Relaxed structures from a DFT study of interstitial H in amorphous In-Ga-Zn oxide (In:Ga:Zn = 10:1:1)

They can include metastable forms and reference structures, such as a clean host or a free molecule. Learned potentials proposed many of the starting structures, and made any amorphous part.

A periodic cell (Ga6In60O105Zn6), relaxed in r2SCAN:
177
Lattice="13.3139 0 0 0 13.3139 0 0 0 13.3139" pbc="T T T"
In 13.054 7.859 0.132
In 6.391 3.116 0.243
Zn 10.787 5.772 0.18
O 1.888 7.717 0.176
O 8.697 10.694 0.172
O 1.849 2.861 0.331
In 6.248 6.646 0.296
O 12.315 2.45 0.434
In 6.816 9.635 0.522
O 4.247 5.219 0.656
O 12.708 5.733 0.771
In 10.344 9.67 0.759
O 6.155 11.622 0.827
In 8.192 12.617 0.942
O 10.071 0.205 0.97
O 4.631 2.255 1.026
O 4.819 8.252 1.04
In 2.947 9.635 1.006
In 13.018 11.638 1.009
In 0.526 1.368 1.31
O 9.544 3.161 1.601
In 3.147 6.711 1.622
Ga 8.468 4.701 1.651
O 1.428 10.874 1.756
In 3.055 3.571 1.894
O 9.939 5.854 1.952
O 11.474 10.841 2.228
O 6.938 0.487 2.299
O 6.936 3.622 2.266
O 7.302 6.25 2.265
O 12.74 8.029 2.377
O 12.873 13.252 2.422
In 5.282 12.215 2.571
O 2.084 5.273 2.701
O 9.532 9.124 2.705
O 6.705 9.396 2.665
O 2.657 8.407 2.777
O 3.834 10.715 2.775
In 10.834 12.839 2.92
In 5.62 2.035 2.987
In 11.957 5.925 2.966
O 1.645 2.077 3.145
O 4.216 0.51 3.242
Ga 10.341 2.983 3.226
O 12.059 3.737 3.177
O 8.857 11.961 3.163
In 4.844 8.743 3.329
In 8.748 7.284 3.364
O 4.383 3.719 3.504
In 5.977 5.144 3.482
O 4.538 6.633 3.526
Ga 2.078 10.986 3.48
In 11.454 9.241 3.644
O 10.04 1.294 3.948
In 1.02 7.995 3.994
In 7.965 10.264 4.094
Ga 2.744 0.925 4.206
O 10.632 7.141 4.237
In 7.86 0.18 4.272
O 9.516 4.124 4.433
O 6.359 11.834 4.372
O 1.921 12.589 4.435
In 0.164 3.029 4.518
In 3.134 5.399 4.636
O 0.949 10.03 4.588
O 13.123 6.431 4.653
O 6.719 1.922 4.814
O 11.431 12.368 4.936
O 8.096 8.392 5.085
O 6.97 5.266 5.234
O 4.625 9.464 5.257
Zn 7.848 3.508 5.401
O 1.567 4.243 5.445
In 0.087 12.518 5.394
O 2.231 7.147 5.556
O 3.418 1.64 5.728
O 11.669 9.319 5.702
O 13.084 1.322 5.757
In 10.564 0.704 6.016
Ga 10.519 4.187 6.029
O 12.324 3.951 6.115
O 4.221 4.413 6.197
In 5.427 11.191 6.181
O 8.675 13.192 6.154
In 10.808 7.491 6.293
In 5.372 1.79 6.498
In 0.533 5.782 6.559
O 9.65 2.664 6.664
Zn 2.778 3.24 6.659
In 3.384 8.591 6.667
O 7.378 10.534 6.65
O 10.025 5.677 6.911
In 5.817 5.361 7.035
O 5.861 13.099 7.117
O 6.776 3.284 7.224
In 7.572 8.513 7.183
In 13.089 9.475 7.204
O 0.257 11.596 7.293
O 4.501 7.103 7.526
O 12.615 7.249 7.558
In 12.82 2.322 7.71
O 1.732 9.236 7.761
O 4.236 10.456 7.793
O 9.56 8.274 7.86
In 7.913 12.284 7.853
O 11.305 0.66 7.959
O 7.316 6.478 7.976
O 1.562 2.991 8.065
O 2.925 13.023 8.24
O 1.742 5.907 8.329
In 8.458 2.745 8.375
O 4.459 1.872 8.467
In 2.231 11.135 8.493
Zn 12.697 12.634 8.654
O 12.51 4.079 8.782
In 9.294 6.172 8.793
Ga 3.384 6.558 8.989
Zn 10.14 9.724 9.045
O 12.092 9.459 9.113
In 4.88 13.059 9.058
O 8.486 0.808 9.176
O 0.258 0.953 9.231
In 2.319 1.449 9.215
O 6.796 8.81 9.203
O 9.398 11.552 9.174
O 4.919 5.304 9.264
O 9.572 4.118 9.53
O 6.6 11.783 9.479
Zn 10.327 0.101 9.71
In 5.054 3.275 9.814
In 1.165 4.421 9.792
In 12.6 7.202 9.758
In 5.173 9.974 9.757
In 6.226 6.931 9.896
O 3.792 8.298 9.876
O 7.134 3.133 10.085
O 10.64 6.843 10.23
O 1.148 11.188 10.298
O 2.969 3.461 10.534
In 11.483 3.833 10.534
O 4.048 11.629 10.466
O 11.912 12.386 10.482
O 8.086 6.262 10.675
O 2.513 6.199 10.798
In 12.618 10.403 10.933
O 5.335 0.776 10.987
In 7.413 1.148 10.951
O 9.649 9.594 10.976
In 8.125 10.995 10.952
O 13.032 5.497 11.067
O 2.208 0.81 11.184
O 10.881 1.648 11.158
O 0.11 2.964 11.222
In 12.985 0.882 11.293
O 0.222 8.375 11.289
In 8.411 4.285 11.394
In 2.36 8.264 11.417
In 9.306 7.708 11.669
O 5.359 6.565 11.756
O 6.254 10.207 11.757
In 2.32 12.09 11.806
In 3.873 5.095 11.866
O 5.069 3.34 11.966
O 7.644 12.758 12.1
In 5.423 12.168 12.165
O 10.364 4.304 12.317
O 2.826 10.098 12.372
In 3.619 1.684 12.454
O 8.117 2.326 12.558
In 0.089 4.096 12.969
O 12.298 10.114 13.03
O 0.482 13.102 12.989
In 10.274 2.059 13.236
O 10.866 7.757 13.183
O 7.838 7.936 13.191
O 3.743 12.948 13.161
O 7.552 4.911 13.277
